Relaxed structures: I4/mcm TiSb2(110) on I41/amd ZrSiO4(110)

1 cell of TiSb2(110) on 1 of ZrSiO4(110), with [1-11] along [1-1-1]; the film is strained by +3.5% and −1.1% in the plane and −0.7% along its normal. The learned potential PET-MAD placed the film on the substrate, for up to three pairs of terminations. DFT then relaxed up to 6 Å on each side of the interface, with the rest of the substrate held and the rest of the film rigid, and the same atoms of each slab alone.

The strained slab of I4/mcm TiSb2(110) alone (12 Sb and 6 Ti atoms), relaxed in r2SCAN+rVV10:
18
Lattice="5.5484 0 0 -2.3155 5.0422 0 0 0 25.6" pbc="T T F"
Sb -0.543 3.974 6.346
Ti 0.615 1.453 7.465
Ti 2.231 3.974 7.464
Sb 3.389 1.454 8.112
Sb 0.649 3.211 9.737
Sb -1.732 4.735 9.736
Sb 3.391 1.45 11.127
Ti 0.617 1.451 12.061
Ti 2.234 3.971 12.063
Sb -0.539 3.972 12.984
Sb 4.598 0.68 14.406
Sb 2.187 2.221 14.406
Sb -0.539 3.971 15.872
Ti 0.621 1.448 16.715
Ti 2.231 3.973 16.713
Sb 3.406 1.466 17.802
Sb 0.733 3.162 19.073
Sb -1.818 4.795 19.069

The interface (32 O, 12 Sb, 8 Si, 6 Ti and 8 Zr atoms), relaxed in r2SCAN+rVV10:
66
Lattice="5.5484 0 0 -2.3155 5.0422 0 0 0 46.08" pbc="T T F"
O 4.196 1.093 6.664
O -0.949 3.938 6.65
Si -1.157 2.52 7.452
Zr 0.456 5.04 7.695
O 3.038 2.237 8.395
O 0.185 2.816 8.409
O 1.321 0.418 9.095
O 1.903 4.628 9.104
Zr 1.616 2.522 9.924
Si 5.547 0.001 9.952
O -0.136 1.362 10.812
O 3.372 3.679 10.807
O 2.636 1.364 11.404
O 0.598 3.677 11.407
Si 2.774 0 12.272
Zr -1.158 2.521 12.272
O 4.078 0.438 13.134
O -0.846 4.604 13.134
O 0.312 2.083 13.746
O 2.921 2.959 13.746
Zr 0 0 14.608
Si 1.616 2.521 14.608
O 1.762 1.153 15.469
O 1.471 3.889 15.469
O 4.537 1.153 16.082
O -1.304 3.889 16.082
Zr 2.774 0 16.943
Si -1.158 2.521 16.943
O 3.086 2.083 17.805
O 0.147 2.959 17.805
O 1.304 0.438 18.417
O 1.929 4.604 18.417
Si 0 0 19.278
Zr 1.616 2.521 19.278
O -0.144 1.365 20.141
O 3.375 3.675 20.14
O 2.623 1.363 20.754
O 0.606 3.677 20.754
Zr 4.388 2.519 21.616
Si 0.454 5.04 21.614
O 4.088 0.43 22.465
O -0.866 4.607 22.462
O 0.264 2.158 23.121
O 2.959 2.88 23.122
Zr 3.226 5.038 23.891
Si 1.612 2.514 24.022
O 1.561 1.102 24.82
O 1.66 3.923 24.828
Sb 4.37 0.93 26.893
Sb -1.012 4.039 26.877
Sb 2.031 2.842 28.27
Ti 2.915 0.148 29.182
Ti -0.857 2.559 29.322
Sb 0.192 0.018 30.105
Sb 3.01 1.787 31.583
Sb 0.655 3.381 31.586
Sb 0.205 0.05 32.997
Ti 2.979 0.051 33.917
Ti -0.952 2.571 33.919
Sb 1.825 2.575 34.863
Sb 4.569 0.817 36.212
Sb -0.922 4.34 36.212
Sb 1.822 2.579 37.89
Ti 2.982 0.059 38.449
Ti -0.951 2.576 38.449
Sb 0.203 0.054 39.447

The strained slab of I4/mcm TiSb2(110) alone (12 Sb and 6 Ti atoms), relaxed in r2SCAN+rVV10:
18
Lattice="5.5484 0 0 -2.3155 5.0422 0 0 0 25.6" pbc="T T F"
Sb 4.321 0.718 6.479
Sb -0.924 4.095 6.481
Sb 1.954 2.806 7.875
Ti 2.896 0.092 8.886
Ti -0.905 2.53 8.882
Sb 0.157 0.004 9.72
Sb 2.987 1.793 11.199
Sb 0.595 3.323 11.201
Sb 0.158 0.016 12.614
Ti 2.932 0.017 13.534
Ti -0.999 2.537 13.536
Sb 1.777 2.542 14.48
Sb 4.522 0.783 15.829
Sb -0.97 4.306 15.829
Sb 1.775 2.545 17.506
Ti 2.934 0.025 18.065
Ti -0.999 2.543 18.066
Sb 0.156 0.021 19.064
